Relaxed point defects in InGa3N4 (Cm)

Each is one defect in a periodic cell, named by the atoms that it adds and removes. Nearby atoms may have rearranged, and its site needn't be the most stable one. Unless it was free, the lattice is the bulk crystal's, which may come from another functional.

Ir in place of one In atom (Ga27In8IrN36), loosely relaxed in r2SCAN:
72
Lattice="0 -9.7984 0 9.4126 0 5.0259 -8.6812 -4.8992 5.0246" pbc="T T T"
N 2.046 -9.784 1.143
N -1.418 -9.8 1.264
N -1.522 -6.529 1.45
N -1.522 -3.269 1.451
Ga 4.599 -9.796 2.496
Ga -1.332 -8.183 2.464
Ga 4.682 -6.533 2.529
Ga -1.348 -4.898 2.509
Ga 4.678 -3.263 2.528
Ga -1.335 -1.615 2.466
Ga -4.6 -11.424 2.897
Ga -4.604 -8.175 2.896
Ga 1.417 -6.535 2.905
Ga -4.609 -4.9 2.908
Ga 1.416 -3.266 2.907
Ga 1.404 -9.798 3.009
N 6.347 -9.801 3.427
N -5.622 -13.06 3.464
N 0.4 -11.437 3.49
N -5.617 -9.8 3.471
N 0.401 -8.163 3.492
N -5.625 -6.537 3.468
N 6.455 -6.543 3.477
N 0.413 -4.902 3.476
N 6.45 -3.263 3.476
N -2.831 -11.405 3.687
N -2.834 -8.187 3.681
N 3.173 -6.543 3.72
N -2.854 -4.895 3.712
N 3.17 -3.254 3.723
N 3.163 -9.8 3.786
In -2.653 -9.793 5.017
In -2.643 -6.542 4.989
In 3.382 -4.899 5.004
In -2.634 -3.252 4.992
In 3.372 -11.447 5.06
In 3.368 -8.149 5.059
Ir -8.321 -4.902 5.191
Ga 6.225 -9.799 5.4
Ga -5.837 -13.004 5.458
Ga 0.154 -11.44 5.496
Ga -5.874 -9.797 5.474
Ga 0.152 -8.156 5.498
Ga -5.847 -6.582 5.461
Ga 6.21 -6.536 5.479
Ga 0.168 -4.901 5.478
Ga 6.21 -3.269 5.478
N -6.827 -11.418 6.008
N -0.782 -9.799 6.031
N -6.829 -8.175 6.01
N 5.267 -8.178 6.013
N -0.79 -6.525 6.032
N 5.253 -4.903 6.017
N -0.781 -3.273 6.039
N 5.273 -1.625 6.016
N -4.169 -13.044 6.459
N 1.824 -11.454 6.535
N -4.183 -9.797 6.483
N 1.82 -8.14 6.535
N -4.174 -6.549 6.461
N 1.858 -4.898 6.465
Ga 2.013 -9.797 7.575
Ga 1.984 -6.48 7.587
Ga 1.99 -3.314 7.584
Ga -1.226 -9.801 7.948
Ga -1.272 -6.477 7.946
Ga -1.265 -13.128 7.953
N 0.469 -13.271 8.829
N 0.522 -9.799 8.785
N 0.456 -6.333 8.819
In 0.71 -11.511 10.014
In 0.707 -8.083 10.013

Ir in place of one In atom (Ga27In8IrN36, charge +2), loosely relaxed in r2SCAN:
72
Lattice="0 -9.7984 0 9.4126 0 5.0259 -8.6812 -4.8992 5.0246" pbc="T T T"
In 0.009 -6.499 0.018
In 0.009 -3.289 0.019
N 1.702 -9.802 0.924
N 1.873 -6.529 1.004
N 1.875 -3.276 1.004
N -1.415 -9.799 1.359
N -1.522 -6.529 1.452
N -1.521 -3.271 1.453
Ga 4.649 -9.796 2.513
Ga -1.328 -8.12 2.542
Ga 4.666 -6.535 2.525
Ga -1.345 -4.899 2.536
Ga 4.666 -3.26 2.524
Ga -1.324 -1.679 2.539
Ga -4.594 -11.421 2.91
Ga 1.37 -9.799 2.944
Ga -4.595 -8.179 2.911
Ga 1.434 -6.529 2.929
Ga -4.577 -4.902 2.917
Ga 1.436 -3.276 2.929
N -5.599 -13.066 3.472
N 0.413 -11.446 3.491
N -5.607 -9.801 3.482
N 6.424 -9.799 3.468
N 0.411 -8.155 3.493
N -5.599 -6.535 3.472
N 6.456 -6.54 3.479
N 0.419 -4.902 3.487
N 6.455 -3.26 3.479
N -2.831 -11.411 3.701
N 3.139 -9.797 3.701
N -2.836 -8.177 3.706
N 3.183 -6.535 3.734
N -2.835 -4.897 3.735
N 3.184 -3.262 3.735
In -2.651 -13.053 5.013
In 3.371 -11.425 5.018
In -2.64 -9.795 5.024
In 3.372 -8.168 5.02
In -2.651 -6.537 5.018
In 3.394 -4.898 5.016
Ga -5.87 -13.036 5.449
Ga 6.171 -9.801 5.447
Ga -5.872 -6.564 5.448
Ga 0.168 -11.434 5.497
Ga -5.84 -9.802 5.482
Ga 0.168 -8.165 5.499
Ga 6.204 -6.533 5.483
Ga 0.174 -4.9 5.484
Ga 6.204 -3.271 5.483
N -0.774 -13.067 6.048
N 5.261 -11.425 6.019
N -0.769 -9.8 6.029
N 5.263 -8.178 6.019
N 5.263 -4.902 6.026
N -0.773 -6.53 6.052
N -4.205 -13.072 6.465
N 1.848 -11.442 6.518
N -4.164 -9.797 6.49
N 1.848 -8.152 6.518
N -4.208 -6.521 6.468
N 1.859 -4.897 6.489
Ga 2.087 -6.512 7.532
Ga 2.089 -3.281 7.529
Ga 2.045 -9.797 7.565
Ga -1.281 -13.074 7.927
Ga -1.235 -9.8 7.933
Ga -1.279 -6.524 7.93
N 0.527 -9.794 8.748
N 0.546 -13.162 8.833
N 0.548 -6.421 8.84
Ir 0.681 -4.887 9.995

Ir in place of one In atom (Ga27In8IrN36, charge +4, atomic moments summing to 1.7 μB), loosely relaxed in r2SCAN:
72
Lattice="0 -9.7984 0 9.4126 0 5.0259 -8.6812 -4.8992 5.0246" pbc="T T T"
In 0.007 -6.482 0.02
In 0.006 -3.312 0.023
N 1.87 -6.527 1.001
N 1.868 -3.278 0.998
N -1.388 -9.804 1.319
N -1.528 -6.523 1.442
N -1.528 -3.271 1.444
Ga 4.638 -9.797 2.505
Ga 4.669 -6.531 2.527
Ga -1.34 -4.9 2.538
Ga 4.667 -3.266 2.526
Ga -1.328 -8.083 2.557
Ga -1.328 -1.712 2.557
Ga -4.591 -11.417 2.906
Ga -4.594 -8.188 2.905
Ga 1.436 -6.523 2.928
Ga -4.571 -4.9 2.913
Ga 1.436 -3.281 2.926
Ga 1.357 -9.8 3.005
N -5.595 -13.066 3.473
N 0.407 -11.449 3.487
N -5.603 -9.801 3.48
N 6.412 -9.797 3.462
N 0.406 -8.15 3.489
N -5.595 -6.534 3.468
N 6.461 -6.539 3.48
N 0.418 -4.901 3.489
N 6.459 -3.26 3.48
N -2.83 -11.413 3.7
N 3.133 -9.797 3.7
N -2.834 -8.178 3.701
N 3.184 -6.528 3.735
N -2.832 -4.896 3.734
N 3.181 -3.259 3.734
In -2.644 -13.055 5.021
In 3.368 -11.429 5.021
In -2.638 -9.797 5.026
Ir 9.394 -9.792 5.017
In 3.37 -8.163 5.018
In -2.645 -6.539 5.02
In 3.391 -4.896 5.017
Ga -5.839 -12.987 5.434
Ga 6.128 -9.802 5.419
Ga -5.842 -6.614 5.431
Ga 0.165 -11.434 5.507
Ga -5.835 -9.801 5.475
Ga 0.163 -8.167 5.508
Ga 6.197 -6.526 5.474
Ga 0.172 -4.899 5.482
Ga 6.197 -3.273 5.477
N -7.005 -4.904 5.916
N 5.262 -11.422 6.017
N -0.769 -9.8 6.026
N 5.267 -8.175 6.016
N 5.258 -4.899 6.026
N -0.769 -13.069 6.059
N -0.768 -6.528 6.063
N -4.205 -13.071 6.467
N 1.848 -11.448 6.524
N -4.165 -9.798 6.489
N 1.847 -8.151 6.523
N -4.207 -6.524 6.467
N 1.85 -4.899 6.5
Ga 2.113 -6.515 7.513
Ga 2.11 -3.283 7.518
Ga 2.053 -9.8 7.563
Ga -1.309 -13.074 7.92
Ga -1.238 -9.799 7.927
Ga -1.314 -6.521 7.921
N 0.527 -9.795 8.737
N 0.555 -13.217 8.87
N 0.55 -6.367 8.876

Ir in place of one In atom (Ga27In8IrN36, charge -2), loosely relaxed in r2SCAN:
72
Lattice="0 -9.7984 0 9.4126 0 5.0259 -8.6812 -4.8992 5.0246" pbc="T T T"
N 2 -9.79 1.249
N -1.465 -9.796 1.422
N -1.513 -6.537 1.455
N -1.513 -3.256 1.454
Ga -1.331 -11.379 2.481
Ga 4.569 -9.795 2.512
Ga -1.331 -8.213 2.483
Ga 4.671 -6.541 2.504
Ga -1.332 -4.896 2.492
Ga 4.667 -3.25 2.502
Ga -4.563 -11.416 2.888
Ga -4.559 -8.186 2.887
Ga 1.423 -6.545 2.897
Ga -4.583 -4.9 2.885
Ga 1.423 -3.252 2.896
Ga 1.38 -9.796 3.038
N 6.342 -9.802 3.439
N -5.539 -6.564 3.412
N -5.546 -3.241 3.417
N 0.402 -11.453 3.526
N -5.601 -9.8 3.457
N 0.403 -8.144 3.529
N 6.448 -6.544 3.459
N 0.424 -4.899 3.455
N 6.444 -3.262 3.458
N -2.826 -11.418 3.72
N -2.825 -8.17 3.723
N 3.18 -6.547 3.713
N -2.832 -4.892 3.695
N 3.178 -3.242 3.713
N 3.155 -9.794 3.821
Ir -8.066 -4.904 4.898
In -2.627 -9.794 5.018
In -2.673 -6.525 4.994
In 3.401 -4.894 4.981
In -2.667 -3.262 4.995
In 3.382 -11.445 5.074
In 3.38 -8.143 5.075
Ga -5.908 -13.078 5.411
Ga -5.915 -6.513 5.406
Ga 0.173 -11.461 5.517
Ga -5.873 -9.798 5.457
Ga 6.3 -9.797 5.451
Ga 0.172 -8.135 5.519
Ga 6.226 -6.543 5.47
Ga 0.169 -4.9 5.457
Ga 6.225 -3.257 5.47
N -6.817 -11.421 5.998
N -0.759 -9.8 6.046
N -6.819 -8.174 5.998
N 5.288 -8.174 5.999
N -0.809 -6.513 6.012
N 5.276 -4.9 5.988
N -0.803 -3.285 6.017
N 5.287 -1.625 6.002
N 1.866 -4.895 6.411
N -4.204 -13.056 6.453
N 1.846 -11.463 6.544
N -4.179 -9.796 6.471
N 1.845 -8.126 6.545
N -4.209 -6.532 6.452
Ga 2.014 -9.795 7.577
Ga 2.025 -6.42 7.629
Ga 2.024 -3.368 7.623
Ga -1.264 -13.136 7.938
Ga -1.268 -6.469 7.933
Ga -1.209 -9.801 7.961
N 0.457 -13.219 8.737
N 0.45 -6.386 8.729
N 0.532 -9.799 8.814
In 0.716 -11.56 10.01
In 0.715 -8.034 10.008

Ir in place of one In atom (Ga27In8IrN36, charge -1, atomic moments summing to 0.8 μB), relaxed in r2SCAN:
72
Lattice="0 -9.7984 0 9.4126 0 5.0259 -8.6812 -4.8992 5.0246" pbc="T T T"
N 2.012 -9.789 1.215
N -1.419 -9.798 1.353
N -1.514 -6.534 1.458
N -1.514 -3.261 1.458
Ga -1.326 -11.389 2.473
Ga 4.593 -9.795 2.516
Ga -1.324 -8.205 2.472
Ga 4.675 -6.535 2.522
Ga -1.341 -4.897 2.505
Ga 4.672 -3.259 2.521
Ga -4.584 -11.424 2.906
Ga -4.584 -8.177 2.904
Ga 1.419 -6.542 2.91
Ga -4.604 -4.9 2.902
Ga 1.418 -3.26 2.91
Ga 1.403 -9.799 3.028
N 6.354 -9.802 3.445
N -5.602 -13.057 3.456
N 0.403 -11.443 3.515
N -5.612 -9.8 3.47
N 0.405 -8.158 3.516
N -5.6 -6.544 3.456
N 6.448 -6.542 3.474
N 0.417 -4.901 3.474
N 6.444 -3.264 3.474
N -2.827 -11.412 3.705
N -2.827 -8.179 3.703
N 3.177 -6.545 3.723
N -2.85 -4.894 3.705
N 3.174 -3.248 3.724
N 3.169 -9.798 3.813
In -2.641 -9.793 5.02
In -2.662 -6.534 4.992
Ir -8.208 -4.903 5.024
In 3.391 -4.896 4.997
In -2.655 -3.256 4.995
In 3.385 -11.445 5.071
In 3.382 -8.147 5.069
Ga 6.277 -9.799 5.444
Ga -5.881 -13.048 5.46
Ga 0.163 -11.449 5.508
Ga -5.876 -9.797 5.473
Ga 0.161 -8.148 5.509
Ga -5.887 -6.542 5.459
Ga 6.221 -6.539 5.482
Ga 0.167 -4.901 5.475
Ga 6.22 -3.263 5.482
N -6.824 -11.419 6.013
N -0.773 -9.8 6.045
N -6.825 -8.175 6.013
N 5.281 -8.174 6.019
N -0.803 -6.521 6.02
N 5.262 -4.902 6.01
N -0.795 -3.278 6.027
N 5.283 -1.627 6.021
N 1.864 -4.898 6.449
N -4.184 -13.05 6.465
N 1.838 -11.45 6.534
N -4.181 -9.796 6.48
N 1.836 -8.143 6.533
N -4.188 -6.54 6.466
Ga 2.01 -9.796 7.582
Ga 1.997 -6.473 7.593
Ga 1.998 -3.321 7.59
Ga -1.264 -13.126 7.946
Ga -1.268 -6.479 7.941
Ga -1.216 -9.801 7.963
N 0.466 -13.23 8.761
N 0.528 -9.798 8.81
N 0.458 -6.374 8.751
In 0.715 -11.544 10.015
In 0.714 -8.049 10.013

Ir in place of one In atom (Ga27In8IrN36, charge +1, atomic moments summing to 0.8 μB), loosely relaxed in r2SCAN:
72
Lattice="0 -9.7984 0 9.4126 0 5.0259 -8.6812 -4.8992 5.0246" pbc="T T T"
N 1.741 -9.797 1.035
N 1.864 -6.535 0.996
N 1.864 -3.266 0.995
N -1.395 -9.792 1.446
N -1.507 -6.536 1.451
N -1.507 -3.257 1.451
Ga 4.652 -9.796 2.534
Ga 4.675 -6.538 2.524
Ga -1.335 -4.896 2.516
Ga 4.674 -3.255 2.522
Ga -1.319 -8.131 2.554
Ga -1.317 -1.661 2.552
Ga -4.596 -11.428 2.924
Ga -4.597 -8.173 2.924
Ga 1.435 -6.533 2.922
Ga -4.584 -4.901 2.912
Ga 1.436 -3.269 2.922
Ga 1.391 -9.798 2.982
N -5.61 -13.075 3.483
N 0.423 -11.449 3.512
N -5.609 -9.801 3.485
N 6.42 -9.8 3.478
N 0.421 -8.15 3.512
N -5.611 -6.526 3.481
N 6.463 -6.546 3.476
N 0.426 -4.901 3.473
N 6.462 -3.256 3.474
N -2.836 -11.416 3.717
N 3.161 -9.796 3.741
N -2.839 -8.172 3.719
N 3.189 -6.543 3.728
N -2.834 -4.895 3.715
N 3.189 -3.251 3.728
In 3.388 -11.428 5.036
In -2.64 -9.794 5.03
In 3.39 -8.163 5.036
In -2.659 -6.525 5.012
In 3.411 -4.896 4.993
In -2.656 -3.263 5.011
Ga -5.88 -13.059 5.477
Ga 0.172 -11.441 5.502
Ga -5.859 -9.8 5.483
Ga 6.225 -9.8 5.474
Ga 0.172 -8.159 5.503
Ga -5.882 -6.538 5.475
Ga 6.218 -6.538 5.484
Ga 0.181 -4.9 5.467
Ga 6.218 -3.264 5.484
N 5.277 -11.423 6.034
N -0.766 -9.8 6.033
N 5.278 -8.176 6.034
N -0.782 -6.524 6.026
N 5.272 -4.901 6.02
N -0.78 -3.276 6.028
N 1.877 -4.898 6.448
N -4.197 -13.076 6.473
N 1.854 -11.444 6.519
N -4.173 -9.796 6.49
N 1.855 -8.155 6.517
N -4.199 -6.515 6.475
Ga 2.067 -6.499 7.525
Ga 2.068 -3.299 7.527
Ga 2.039 -9.799 7.568
Ga -1.262 -13.093 7.919
Ga -1.224 -9.8 7.94
Ga -1.263 -6.508 7.917
N 0.531 -6.4 8.749
N 0.532 -13.199 8.755
N 0.531 -9.798 8.764
In 0.733 -11.464 10.027
In 0.732 -8.131 10.026
Ir 0.724 -4.898 10.043

Ir in place of one In atom (Ga27In8IrN36, charge +3, atomic moments summing to 0.9 μB), loosely relaxed in r2SCAN:
72
Lattice="0 -9.7984 0 9.4126 0 5.0259 -8.6812 -4.8992 5.0246" pbc="T T T"
In 0.005 -6.49 0.015
In 0.007 -3.298 0.014
N 1.866 -6.526 0.999
N 1.867 -3.278 0.998
N -1.396 -9.804 1.35
N -1.523 -6.526 1.442
N -1.523 -3.274 1.441
Ga 4.642 -9.796 2.506
Ga 4.666 -6.531 2.525
Ga -1.343 -4.899 2.534
Ga 4.665 -3.264 2.523
Ga -1.327 -1.706 2.548
Ga -1.331 -8.092 2.551
Ga -4.59 -11.418 2.91
Ga -4.591 -8.183 2.911
Ga 1.436 -6.523 2.928
Ga -4.569 -4.902 2.917
Ga 1.437 -3.28 2.927
Ga 1.365 -9.798 2.989
N -5.594 -13.067 3.476
N 0.41 -11.448 3.487
N -5.604 -9.801 3.48
N 6.416 -9.797 3.466
N 0.407 -8.152 3.488
N -5.595 -6.535 3.473
N 6.458 -6.539 3.48
N 0.417 -4.901 3.487
N 6.456 -3.261 3.478
N -2.83 -11.413 3.7
N 3.138 -9.796 3.702
N -2.834 -8.179 3.705
N 3.183 -6.534 3.734
N -2.829 -4.898 3.735
N 3.182 -3.262 3.734
In -2.647 -13.055 5.015
In -2.639 -9.797 5.024
Ir 9.376 -9.783 5.018
In 3.371 -8.162 5.02
In -2.648 -6.537 5.019
In 3.394 -4.898 5.013
In 3.369 -1.632 5.017
Ga -5.855 -13.004 5.444
Ga 6.139 -9.801 5.43
Ga -5.858 -6.593 5.442
Ga 0.167 -11.434 5.505
Ga -5.839 -9.801 5.476
Ga 0.165 -8.166 5.506
Ga 6.2 -6.528 5.479
Ga 0.174 -4.901 5.482
Ga 6.2 -3.275 5.478
N -6.993 -4.904 5.925
N 5.264 -11.424 6.017
N -0.768 -9.801 6.027
N 5.267 -8.178 6.019
N 5.259 -4.901 6.027
N -0.769 -13.069 6.056
N -0.768 -6.53 6.06
N -4.206 -13.071 6.464
N 1.849 -11.447 6.522
N -4.166 -9.797 6.486
N 1.847 -8.151 6.523
N -4.209 -6.523 6.467
N 1.855 -4.899 6.497
Ga 2.105 -6.512 7.525
Ga 2.108 -3.284 7.523
Ga 2.052 -9.799 7.562
Ga -1.3 -13.073 7.923
Ga -1.238 -9.799 7.926
Ga -1.301 -6.522 7.928
N 0.526 -9.794 8.739
N 0.555 -13.212 8.845
N 0.544 -6.368 8.855
